Relaxed structures from a DFT study of C on N's site in free-standing monolayer ZrNCl (β)

They can include metastable forms and reference structures, such as a clean host or a free molecule. Learned potentials proposed many of the starting structures, and made any amorphous part.

A slab (CCl54N53Zr54, charge -1), relaxed in HSE06:
162
Lattice="16.2183 9.3637 0 -16.2183 9.3637 0 0 0 22" pbc="T T F"
Cl -0.018 2.092 7.895
Cl 3.622 2.091 7.895
Cl -5.404 5.201 7.885
Cl -1.807 5.213 7.884
Cl 1.802 5.23 7.877
Cl 5.411 5.213 7.884
Cl 9.008 5.201 7.885
Cl -10.788 8.31 7.877
Cl -7.197 8.319 7.883
Cl -3.603 8.326 7.885
Cl -0.002 8.335 7.883
Cl 3.606 8.335 7.883
Cl 7.207 8.326 7.885
Cl 10.801 8.319 7.883
Cl 14.392 8.31 7.877
Cl -8.998 11.444 7.884
Cl -5.405 11.443 7.885
Cl -1.805 11.445 7.885
Cl 1.802 11.447 7.885
Cl 5.409 11.445 7.885
Cl 9.009 11.443 7.885
Cl 12.602 11.444 7.884
Cl -3.613 14.559 7.883
Cl -0.007 14.556 7.885
Cl 3.611 14.556 7.885
Cl 7.217 14.558 7.883
Cl 1.802 17.666 7.895
Zr 1.802 1.041 9.726
Zr -7.205 4.16 9.695
Zr -3.599 4.159 9.696
Zr 0.003 4.164 9.697
Zr 3.601 4.164 9.697
Zr 7.203 4.159 9.696
Zr -12.61 7.285 9.697
Zr -9.007 7.281 9.693
Zr -5.403 7.281 9.694
Zr -1.8 7.284 9.694
Zr 1.802 7.287 9.693
Zr 5.404 7.284 9.694
Zr 9.007 7.281 9.694
Zr 12.611 7.281 9.693
Zr -10.812 10.4 9.697
Zr -7.208 10.402 9.694
Zr -3.604 10.404 9.694
Zr 0 10.408 9.695
Zr 3.604 10.408 9.695
Zr 7.208 10.404 9.694
Zr 10.812 10.402 9.694
Zr 14.416 10.4 9.697
Zr -5.41 13.524 9.694
Zr -1.804 13.527 9.694
Zr 1.802 13.532 9.696
Zr 5.408 13.527 9.694
Zr -0.004 16.649 9.697
N -5.406 3.119 10.138
N -1.808 3.125 10.135
N 5.411 3.125 10.135
N 1.802 3.163 10.125
N -10.8 6.236 10.136
N -7.202 6.239 10.137
N -3.602 6.244 10.138
N 7.206 6.244 10.138
N 10.806 6.239 10.137
N 0.001 6.256 10.136
N 3.604 6.256 10.136
N -12.578 9.343 10.125
N 16.182 9.343 10.125
N -8.999 9.357 10.136
N -5.403 9.362 10.138
N -1.802 9.367 10.138
N 1.802 9.371 10.137
N 5.406 9.367 10.138
N 9.007 9.362 10.137
N 12.603 9.357 10.136
N -7.208 12.483 10.138
N -3.607 12.484 10.138
N -0.002 12.486 10.138
N 3.606 12.486 10.138
N 7.211 12.484 10.138
N -1.814 15.6 10.136
N 1.802 15.6 10.136
N -7.208 4.161 11.846
N -3.61 4.165 11.847
N -0.02 4.178 11.846
N 3.624 4.178 11.846
N 7.213 4.165 11.847
N -9.004 7.28 11.845
N -5.405 7.284 11.846
N -1.805 7.288 11.846
N 1.802 7.29 11.845
N 5.409 7.288 11.846
N 9.009 7.283 11.846
N 12.608 7.28 11.845
N -10.788 10.413 11.846
N -7.203 10.405 11.846
N -3.604 10.404 11.846
N -0.001 10.405 11.846
N 3.605 10.405 11.846
N 7.208 10.404 11.846
N 10.807 10.405 11.846
N 14.392 10.413 11.846
N -5.406 13.525 11.846
N -1.805 13.521 11.846
N 1.802 13.52 11.847
N 5.409 13.52 11.846
N -0.005 16.621 11.846
N 3.609 16.621 11.846
C 1.802 1.041 11.86
Zr 0 0 12.302
Zr -5.404 3.121 12.29
Zr -1.798 3.119 12.291
Zr 1.802 3.122 12.301
Zr 5.402 3.119 12.291
Zr -10.814 6.243 12.29
Zr -7.208 6.243 12.289
Zr -3.603 6.241 12.29
Zr -0.001 6.241 12.29
Zr 3.605 6.241 12.29
Zr 7.207 6.242 12.29
Zr 10.812 6.243 12.289
Zr -12.614 9.364 12.301
Zr -9.011 9.365 12.29
Zr -5.406 9.363 12.29
Zr -1.802 9.365 12.29
Zr 1.802 9.364 12.289
Zr 5.406 9.365 12.29
Zr 9.01 9.363 12.29
Zr 12.615 9.365 12.29
Zr -7.21 12.485 12.29
Zr -3.605 12.485 12.29
Zr 0 12.487 12.29
Zr 3.604 12.487 12.29
Zr 7.209 12.485 12.29
Zr -1.801 15.607 12.29
Zr 1.802 15.612 12.291
Cl -0.048 2.109 14.123
Cl 3.652 2.109 14.123
Cl -5.41 5.205 14.099
Cl -1.816 5.218 14.102
Cl 1.802 5.231 14.108
Cl 5.419 5.218 14.102
Cl 9.014 5.205 14.099
Cl -10.787 8.309 14.108
Cl -7.2 8.322 14.099
Cl -3.606 8.327 14.099
Cl -0.003 8.332 14.099
Cl 3.607 8.331 14.099
Cl 7.21 8.327 14.099
Cl 10.804 8.322 14.099
Cl 14.391 8.309 14.108
Cl -8.99 11.448 14.102
Cl -5.402 11.444 14.099
Cl -1.805 11.442 14.099
Cl 1.802 11.44 14.1
Cl 5.409 11.441 14.099
Cl 9.006 11.444 14.099
Cl 12.594 11.448 14.102
Cl -0.007 14.546 14.102
Cl 3.611 14.546 14.102
Cl -3.61 14.56 14.099
Cl 7.214 14.56 14.099
Cl 1.802 17.632 14.123

A slab (CCl54N53Zr54, charge +2, net moment 1 μB), relaxed in rev-vdW-DF2:
162
Lattice="16.242 9.3773 0 -16.242 9.3773 0 0 0 22" pbc="T T F"
Cl -0.131 2.16 7.683
Cl -1.832 5.244 7.848
Cl 1.813 5.223 7.838
Cl -14.368 8.301 7.845
Cl -12.568 11.418 7.845
Cl 12.589 11.468 7.848
Cl -1.813 17.698 7.838
Cl -5.453 5.232 7.887
Cl 5.423 5.166 7.888
Cl -9.071 5.262 7.927
Cl 3.617 8.339 7.881
Cl 7.208 8.325 7.887
Cl 10.808 8.326 7.871
Cl -7.288 8.351 7.927
Cl -3.635 8.353 7.886
Cl -0.002 8.357 7.871
Cl -9.069 11.427 7.949
Cl -5.437 11.459 7.902
Cl -1.801 11.475 7.887
Cl 1.818 11.485 7.895
Cl 5.404 11.482 7.902
Cl 8.996 11.474 7.886
Cl -7.233 14.563 7.895
Cl -3.609 14.579 7.881
Cl 0.042 14.602 7.888
Cl 3.616 14.643 7.949
Cl -11.014 8.443 8.074
Zr 1.625 1.145 9.294
Zr -3.633 4.181 9.65
Zr -0.034 4.217 9.608
Zr 3.616 4.183 9.634
Zr 14.377 10.424 9.608
Zr -0.01 16.658 9.634
Zr -7.232 4.174 9.692
Zr -5.426 7.301 9.692
Zr -1.819 7.314 9.661
Zr 1.805 7.31 9.652
Zr 5.418 7.296 9.676
Zr 9.017 7.289 9.675
Zr 12.619 7.285 9.652
Zr -7.223 10.422 9.712
Zr -3.614 10.425 9.683
Zr 0.001 10.427 9.675
Zr 3.611 10.422 9.685
Zr 7.211 10.421 9.683
Zr 10.803 10.422 9.661
Zr -9.014 13.538 9.701
Zr -5.416 13.542 9.685
Zr -1.805 13.541 9.676
Zr 1.815 13.541 9.701
Zr 5.409 13.547 9.712
Zr -9.036 7.301 9.751
Zr -10.847 10.446 9.817
Zr 3.577 16.674 9.816
N -0.007 0.029 10.023
N 1.776 3.117 10.023
N -5.424 3.13 10.126
N -1.81 3.129 10.075
N 3.608 6.237 10.113
N 7.214 6.238 10.144
N 10.825 6.248 10.131
N -3.618 6.258 10.126
N -0.006 6.266 10.101
N -1.806 9.387 10.133
N 1.806 9.382 10.131
N 5.41 9.374 10.143
N 9.014 9.374 10.133
N 12.617 9.376 10.101
N -3.608 12.508 10.143
N 0.01 12.514 10.144
N -1.793 15.638 10.113
N -7.238 6.262 10.168
N -9.054 9.4 10.207
N -5.422 9.381 10.155
N -10.834 12.475 10.182
N -7.225 12.501 10.166
N 3.608 12.509 10.166
N 7.212 12.508 10.155
N 1.826 15.648 10.182
N 5.38 15.643 10.206
N -13.056 9.622 10.513
C -13.999 10.164 11.418
N -3.592 4.158 11.818
N 0.03 4.154 11.776
N 3.592 4.151 11.804
N -1.799 7.29 11.833
N 1.805 7.29 11.823
N 5.403 7.284 11.846
N 9.019 7.289 11.847
N 12.636 7.295 11.823
N 0.002 10.425 11.847
N 10.834 10.416 11.833
N 14.464 10.4 11.775
N -1.802 13.559 11.846
N 0.006 16.695 11.804
N -7.21 4.163 11.861
N 7.201 4.157 11.875
N -9.02 7.291 11.91
N -5.405 7.289 11.861
N -7.206 10.42 11.886
N -3.603 10.423 11.856
N 3.607 10.418 11.859
N 7.219 10.411 11.856
N -5.414 13.548 11.859
N 5.42 13.534 11.886
N 1.805 13.566 11.875
N -12.596 7.313 11.951
N -10.828 10.378 11.951
Zr -1.792 3.119 12.234
Zr 1.833 3.118 12.167
Zr 0.021 18.735 12.167
Zr -5.402 3.118 12.296
Zr -7.195 6.238 12.337
Zr -3.596 6.245 12.296
Zr 0.005 6.249 12.275
Zr 3.597 6.256 12.289
Zr 7.215 6.255 12.314
Zr 10.827 6.255 12.305
Zr -5.39 9.375 12.328
Zr -1.799 9.377 12.306
Zr 1.801 9.376 12.305
Zr 5.411 9.372 12.315
Zr 9.027 9.372 12.306
Zr 12.637 9.375 12.275
Zr -7.209 12.511 12.337
Zr -3.606 12.508 12.315
Zr -0.005 12.504 12.314
Zr 3.607 12.491 12.337
Zr 7.233 12.484 12.328
Zr -1.815 15.638 12.289
Zr 5.416 3.135 12.355
Zr -8.966 9.371 12.378
Zr 1.798 15.623 12.354
Zr 5.448 15.582 12.378
Zr -12.452 9.273 12.686
Cl 0.182 1.979 13.915
Cl 1.797 5.156 14.039
Cl 14.48 8.368 14.039
Cl -3.541 2.069 14.059
Cl -5.377 5.188 14.1
Cl -1.758 5.158 14.059
Cl 5.371 5.194 14.101
Cl 9.019 5.216 14.108
Cl -7.178 8.328 14.139
Cl -3.584 8.322 14.102
Cl 0.008 8.316 14.086
Cl 3.595 8.314 14.094
Cl 7.214 8.323 14.102
Cl 10.849 8.338 14.086
Cl 5.414 11.444 14.117
Cl 9.048 11.446 14.102
Cl -9.025 11.469 14.145
Cl -5.4 11.47 14.117
Cl -1.796 11.472 14.102
Cl 1.797 11.462 14.108
Cl -3.598 14.61 14.094
Cl -0.008 14.632 14.101
Cl 3.602 14.584 14.145
Cl 7.245 14.555 14.139
Cl 3.555 2.114 14.15
Cl -14.49 8.366 14.151
Cl -10.7 8.262 14.317

A slab (CCl54N53Zr54, charge +1), relaxed in rev-vdW-DF2:
162
Lattice="16.242 9.3773 0 -16.242 9.3773 0 0 0 22" pbc="T T F"
Cl -0.12 2.153 7.687
Cl -1.834 5.25 7.838
Cl 1.817 5.239 7.822
Cl -12.567 11.424 7.821
Cl 12.583 11.466 7.838
Cl -1.825 17.687 7.822
Cl 1.869 17.673 7.821
Cl -5.457 5.234 7.881
Cl 5.427 5.174 7.877
Cl -9.074 5.265 7.927
Cl 3.62 8.346 7.874
Cl 7.209 8.329 7.882
Cl 10.804 8.324 7.864
Cl -7.292 8.352 7.927
Cl -3.639 8.354 7.882
Cl -0.002 8.362 7.864
Cl -9.061 11.431 7.943
Cl -5.44 11.456 7.9
Cl -1.804 11.473 7.882
Cl 1.819 11.485 7.89
Cl 5.406 11.486 7.9
Cl 8.992 11.477 7.882
Cl -7.233 14.563 7.89
Cl -3.614 14.572 7.873
Cl 0.038 14.593 7.877
Cl 3.617 14.634 7.943
Cl -11.005 8.437 8.061
Zr 1.668 1.121 9.325
Zr -3.627 4.178 9.647
Zr -0.023 4.205 9.603
Zr 3.616 4.179 9.625
Zr 1.806 7.307 9.649
Zr 12.621 7.285 9.649
Zr 14.394 10.42 9.603
Zr -0.007 16.66 9.625
Zr -7.234 4.179 9.695
Zr -5.431 7.301 9.695
Zr -1.816 7.308 9.661
Zr 5.417 7.295 9.676
Zr 9.016 7.289 9.675
Zr -7.245 10.418 9.718
Zr -3.621 10.421 9.686
Zr 0 10.428 9.675
Zr 3.613 10.427 9.686
Zr 7.212 10.428 9.686
Zr 10.809 10.422 9.661
Zr -9.02 13.53 9.7
Zr -5.419 13.539 9.686
Zr -1.805 13.541 9.676
Zr 1.819 13.55 9.7
Zr 5.402 13.568 9.718
Zr -12.686 7.345 9.83
Zr -9.051 7.309 9.758
Zr -10.9 10.44 9.83
N -0.007 0.014 9.995
N 1.789 3.124 9.995
N -5.425 3.131 10.12
N -1.809 3.128 10.057
N 3.609 6.241 10.107
N 7.214 6.237 10.139
N 10.823 6.247 10.126
N -3.619 6.258 10.12
N -0.002 6.264 10.092
N -1.808 9.385 10.129
N 1.806 9.384 10.126
N 5.413 9.376 10.139
N 9.015 9.376 10.129
N 12.621 9.373 10.092
N -3.609 12.505 10.139
N 0.01 12.514 10.139
N -1.796 15.635 10.107
N -10.871 6.285 10.214
N -7.241 6.264 10.169
N -9.074 9.398 10.214
N -5.431 9.381 10.154
N -10.836 12.478 10.176
N -7.226 12.499 10.164
N 3.61 12.511 10.164
N 7.207 12.515 10.154
N 1.823 15.648 10.176
N -13 9.589 10.458
C -14.034 10.185 11.476
N -1.763 1.025 11.763
N 0.036 4.14 11.763
N -3.588 4.155 11.813
N 3.602 4.152 11.798
N -1.795 7.283 11.83
N 1.806 7.289 11.819
N 5.404 7.286 11.844
N 9.02 7.291 11.845
N 12.637 7.295 11.818
N 0.001 10.424 11.845
N 10.842 10.416 11.83
N -1.803 13.558 11.844
N 0.01 16.685 11.798
N -7.209 4.162 11.863
N 7.204 4.158 11.874
N -9.02 7.291 11.919
N -5.404 7.288 11.863
N -7.216 10.418 11.889
N -3.605 10.419 11.856
N 3.607 10.418 11.858
N 7.221 10.416 11.856
N -5.414 13.547 11.857
N 5.416 13.543 11.889
N 1.806 13.563 11.874
N -12.614 7.318 11.968
N -10.841 10.391 11.968
Zr -1.773 3.108 12.22
Zr 1.87 3.071 12.151
Zr -16.162 9.348 12.15
Zr -5.394 3.118 12.288
Zr -7.2 6.241 12.336
Zr -3.593 6.239 12.289
Zr 0.013 6.226 12.265
Zr 3.595 6.248 12.283
Zr 7.215 6.253 12.308
Zr 10.83 6.257 12.298
Zr -5.399 9.373 12.323
Zr -1.798 9.37 12.299
Zr 1.801 9.373 12.298
Zr 5.413 9.372 12.31
Zr 9.033 9.376 12.299
Zr 12.661 9.379 12.265
Zr -7.213 12.509 12.333
Zr -3.606 12.507 12.309
Zr -0.004 12.506 12.307
Zr 3.607 12.496 12.333
Zr 7.23 12.492 12.323
Zr -1.809 15.643 12.283
Zr 5.413 3.129 12.352
Zr -8.991 9.374 12.38
Zr 1.801 15.629 12.352
Zr 5.433 15.603 12.38
Zr -12.522 9.313 12.692
Cl 0.181 1.979 13.916
Cl 1.802 5.167 14.04
Cl 14.473 8.359 14.04
Cl -3.538 2.067 14.056
Cl -5.373 5.186 14.101
Cl -1.755 5.156 14.056
Cl 5.377 5.202 14.102
Cl 9.022 5.22 14.109
Cl -7.175 8.329 14.143
Cl -3.582 8.32 14.102
Cl 0.009 8.313 14.083
Cl 3.596 8.316 14.093
Cl 7.216 8.325 14.102
Cl 10.851 8.339 14.083
Cl 5.415 11.443 14.119
Cl 9.051 11.445 14.102
Cl -5.398 11.469 14.119
Cl -1.797 11.468 14.102
Cl 1.795 11.457 14.109
Cl -3.599 14.608 14.093
Cl -0.012 14.622 14.102
Cl 7.246 14.552 14.143
Cl 3.568 2.133 14.192
Cl -9.016 11.478 14.154
Cl 3.599 14.572 14.154
Cl 1.741 17.724 14.192
Cl -10.7 8.261 14.313

A slab (CCl54N53Zr54, net moment 1 μB), relaxed in rev-vdW-DF2:
162
Lattice="16.242 9.3773 0 -16.242 9.3773 0 0 0 22" pbc="T T F"
Cl -3.606 2.082 7.873
Cl 0.004 2.081 7.874
Cl 3.604 2.08 7.874
Cl -9.022 5.211 7.869
Cl -5.411 5.208 7.87
Cl -1.802 5.208 7.872
Cl 1.804 5.197 7.879
Cl 5.412 5.208 7.872
Cl 9.02 5.208 7.87
Cl -14.438 8.341 7.875
Cl -10.839 8.342 7.879
Cl -7.219 8.334 7.869
Cl -3.608 8.335 7.868
Cl 0.001 8.336 7.869
Cl 3.608 8.336 7.869
Cl 7.217 8.334 7.869
Cl 10.829 8.334 7.87
Cl 14.45 8.342 7.88
Cl -9.026 11.46 7.872
Cl -5.416 11.461 7.869
Cl -1.805 11.463 7.869
Cl 1.805 11.464 7.87
Cl 5.414 11.463 7.869
Cl 9.025 11.46 7.869
Cl -3.61 14.588 7.87
Cl 0 14.59 7.873
Cl 3.609 14.59 7.872
Zr -1.808 1.042 9.686
Zr 1.806 1.043 9.669
Zr -7.216 4.166 9.675
Zr -3.607 4.166 9.678
Zr -0.003 4.172 9.685
Zr 3.612 4.172 9.685
Zr 7.216 4.166 9.677
Zr -9.019 7.291 9.679
Zr -5.411 7.292 9.675
Zr -1.804 7.296 9.675
Zr 1.805 7.299 9.678
Zr 5.413 7.296 9.675
Zr 9.021 7.292 9.675
Zr 12.629 7.291 9.679
Zr -10.824 10.42 9.685
Zr -7.217 10.418 9.675
Zr -3.609 10.419 9.674
Zr 0 10.423 9.675
Zr 3.609 10.423 9.675
Zr 7.219 10.419 9.674
Zr 10.827 10.417 9.676
Zr -5.417 13.544 9.675
Zr -1.807 13.545 9.676
Zr 1.805 13.548 9.678
Zr 5.416 13.545 9.675
Zr -0.001 16.667 9.686
Zr 3.611 16.667 9.685
N 0.005 0.003 10.142
N -5.411 3.124 10.129
N -1.803 3.124 10.133
N 1.804 3.123 10.139
N 5.411 3.124 10.132
N -10.822 6.249 10.13
N -7.214 6.249 10.128
N 7.216 6.25 10.129
N 10.824 6.249 10.129
N -3.607 6.25 10.129
N 0.001 6.258 10.13
N 3.609 6.258 10.13
N -12.636 9.379 10.14
N -9.019 9.374 10.13
N -5.413 9.376 10.127
N -1.804 9.38 10.127
N 1.805 9.383 10.128
N 5.413 9.38 10.127
N 9.022 9.375 10.128
N 12.628 9.374 10.13
N -7.222 12.502 10.129
N -3.612 12.503 10.127
N 0 12.506 10.129
N 3.609 12.506 10.129
N 7.221 12.503 10.127
N -1.81 15.627 10.13
N 1.804 15.632 10.133
N -7.216 4.166 11.847
N -3.608 4.167 11.85
N 7.217 4.167 11.849
N -9.017 7.29 11.849
N -5.411 7.292 11.846
N -1.807 7.298 11.847
N 1.805 7.301 11.849
N 5.416 7.298 11.847
N 9.02 7.292 11.847
N 12.626 7.29 11.849
N -7.214 10.419 11.847
N -3.609 10.419 11.846
N -0.001 10.422 11.846
N 3.61 10.422 11.847
N 7.219 10.419 11.846
N 10.823 10.419 11.848
N -5.417 13.543 11.847
N -1.808 13.541 11.848
N 1.805 13.547 11.85
N 5.417 13.541 11.848
C 1.805 1.042 11.917
N -0.013 4.186 11.852
N 3.622 4.186 11.852
N -10.807 10.422 11.852
N 14.416 10.421 11.853
N -0.009 16.652 11.853
N 3.618 16.651 11.852
Zr -5.413 3.125 12.301
Zr -1.805 3.127 12.306
Zr 5.415 3.126 12.305
Zr 1.805 3.178 12.33
Zr -7.214 6.249 12.301
Zr 10.823 6.249 12.301
Zr -3.608 6.251 12.301
Zr -0.003 6.264 12.305
Zr 3.613 6.264 12.305
Zr 7.217 6.251 12.301
Zr -12.587 9.351 12.331
Zr -9.011 9.374 12.305
Zr -5.411 9.376 12.3
Zr -1.805 9.381 12.3
Zr 1.805 9.383 12.3
Zr 5.414 9.381 12.3
Zr 9.02 9.376 12.3
Zr 12.621 9.374 12.305
Zr 16.197 9.351 12.333
Zr -7.22 12.502 12.301
Zr -3.612 12.501 12.3
Zr -0.001 12.504 12.301
Zr 3.61 12.504 12.301
Zr 7.222 12.501 12.3
Zr -1.813 15.62 12.305
Zr 1.805 15.628 12.306
Zr 5.423 15.62 12.305
Cl -0.004 2.087 14.131
Cl 3.611 2.085 14.13
Cl -5.413 5.209 14.107
Cl -1.808 5.216 14.111
Cl 1.805 5.244 14.128
Cl 5.416 5.215 14.111
Cl 9.021 5.209 14.107
Cl -10.799 8.319 14.128
Cl -7.209 8.333 14.108
Cl -3.608 8.337 14.106
Cl -0.002 8.344 14.108
Cl 3.612 8.344 14.108
Cl 7.218 8.336 14.106
Cl 10.819 8.333 14.108
Cl 14.408 8.318 14.129
Cl -9.018 11.461 14.111
Cl -5.413 11.46 14.106
Cl -1.806 11.461 14.106
Cl 1.805 11.463 14.107
Cl 5.416 11.461 14.106
Cl 9.022 11.46 14.106
Cl 12.627 11.461 14.112
Cl -3.616 14.58 14.108
Cl -0.004 14.581 14.112
Cl 3.613 14.581 14.111
Cl 7.225 14.58 14.108
Cl 1.805 17.707 14.132

A slab (CCl54N53Zr54, charge -1), relaxed in rev-vdW-DF2:
162
Lattice="16.242 9.3773 0 -16.242 9.3773 0 0 0 22" pbc="T T F"
Cl -0.017 2.094 7.878
Cl 3.625 2.093 7.878
Cl -5.412 5.209 7.867
Cl -1.81 5.22 7.866
Cl 1.805 5.235 7.86
Cl 5.419 5.22 7.866
Cl 9.022 5.209 7.867
Cl -10.806 8.323 7.86
Cl -7.208 8.331 7.865
Cl -3.608 8.338 7.867
Cl -0.001 8.346 7.865
Cl 3.611 8.347 7.865
Cl 7.217 8.338 7.867
Cl 10.817 8.331 7.865
Cl 14.415 8.322 7.861
Cl -9.012 11.46 7.866
Cl -5.412 11.459 7.867
Cl -1.807 11.461 7.867
Cl 1.805 11.463 7.867
Cl 5.416 11.461 7.867
Cl 9.022 11.459 7.867
Cl 12.621 11.461 7.867
Cl -3.618 14.58 7.865
Cl -0.006 14.577 7.867
Cl 3.616 14.577 7.867
Cl 7.228 14.58 7.865
Cl 1.805 17.694 7.878
Zr 1.805 1.042 9.714
Zr -7.216 4.166 9.682
Zr -3.605 4.165 9.683
Zr 0.003 4.17 9.684
Zr 3.606 4.17 9.683
Zr 7.214 4.165 9.683
Zr -12.629 7.295 9.684
Zr -9.02 7.291 9.681
Zr -5.411 7.291 9.682
Zr -1.803 7.295 9.681
Zr 1.805 7.297 9.68
Zr 5.412 7.295 9.681
Zr 9.02 7.292 9.681
Zr 12.63 7.292 9.681
Zr -10.827 10.415 9.684
Zr -7.219 10.417 9.681
Zr -3.609 10.419 9.682
Zr 0 10.423 9.682
Zr 3.609 10.423 9.682
Zr 7.219 10.419 9.682
Zr 10.828 10.417 9.682
Zr 14.437 10.415 9.684
Zr -5.417 13.543 9.682
Zr -1.807 13.546 9.682
Zr 5.416 13.546 9.682
Zr 1.805 13.551 9.683
Zr -0.004 16.672 9.685
N -1.81 3.129 10.129
N 5.419 3.129 10.128
N 1.804 3.165 10.118
N -10.816 6.245 10.13
N -7.213 6.248 10.131
N 10.822 6.248 10.13
N -3.607 6.253 10.131
N 0.001 6.264 10.129
N 3.609 6.265 10.129
N 7.217 6.253 10.131
N -12.599 9.358 10.119
N -9.012 9.37 10.129
N -5.411 9.376 10.131
N -1.804 9.381 10.131
N 1.805 9.384 10.131
N 5.414 9.381 10.131
N 9.02 9.376 10.131
N 12.622 9.37 10.13
N 16.208 9.358 10.119
N -7.219 12.501 10.131
N -3.612 12.502 10.131
N -0.002 12.504 10.132
N 3.611 12.504 10.132
N 7.221 12.502 10.131
N 10.828 12.501 10.131
N -1.816 15.623 10.13
N 1.805 15.623 10.129
C 1.805 1.043 11.867
N -7.219 4.167 11.853
N -3.615 4.171 11.854
N -0.019 4.184 11.853
N 3.628 4.184 11.853
N 7.223 4.171 11.854
N -9.018 7.29 11.853
N -5.413 7.294 11.853
N -1.807 7.298 11.853
N 1.805 7.3 11.853
N 5.417 7.298 11.853
N 9.022 7.294 11.853
N 12.627 7.29 11.853
N -10.805 10.428 11.853
N -7.213 10.42 11.853
N -3.609 10.419 11.853
N -0.001 10.42 11.853
N 3.61 10.42 11.853
N 7.219 10.419 11.853
N 10.823 10.42 11.853
N 14.414 10.428 11.853
N -5.414 13.544 11.853
N -1.807 13.54 11.853
N 1.805 13.54 11.855
N 5.416 13.54 11.853
N -0.005 16.647 11.853
N 3.614 16.647 11.853
Zr -0.001 0 12.316
Zr -5.412 3.125 12.304
Zr -1.8 3.124 12.304
Zr 1.805 3.128 12.316
Zr 5.41 3.123 12.304
Zr -10.829 6.252 12.304
Zr -7.218 6.251 12.303
Zr -3.608 6.25 12.303
Zr 0 6.25 12.303
Zr 3.61 6.25 12.303
Zr 7.217 6.25 12.303
Zr 10.828 6.252 12.303
Zr -12.631 9.377 12.316
Zr -9.024 9.378 12.303
Zr -5.414 9.377 12.303
Zr -1.804 9.378 12.303
Zr 1.805 9.378 12.303
Zr 5.414 9.378 12.303
Zr 9.023 9.377 12.303
Zr 12.634 9.378 12.304
Zr -7.221 12.503 12.303
Zr -3.61 12.503 12.303
Zr 0 12.505 12.304
Zr 3.609 12.505 12.304
Zr 7.219 12.503 12.303
Zr -1.803 15.63 12.304
Zr 1.805 15.635 12.305
Cl -0.045 2.108 14.14
Cl 3.653 2.109 14.14
Cl -5.418 5.212 14.118
Cl -1.818 5.224 14.12
Cl 1.804 5.237 14.127
Cl 5.426 5.224 14.12
Cl 9.027 5.212 14.118
Cl -10.804 8.322 14.127
Cl -7.211 8.334 14.118
Cl -3.61 8.339 14.117
Cl -0.002 8.343 14.117
Cl 3.612 8.343 14.117
Cl 7.22 8.338 14.117
Cl 10.82 8.334 14.118
Cl 14.412 8.321 14.127
Cl -9.004 11.465 14.12
Cl -5.41 11.461 14.117
Cl -1.807 11.458 14.118
Cl 1.805 11.457 14.118
Cl 5.416 11.458 14.118
Cl 9.019 11.461 14.118
Cl 12.613 11.465 14.121
Cl -3.615 14.581 14.117
Cl -0.007 14.569 14.121
Cl 3.616 14.569 14.121
Cl 7.224 14.581 14.118
Cl 1.804 17.663 14.14
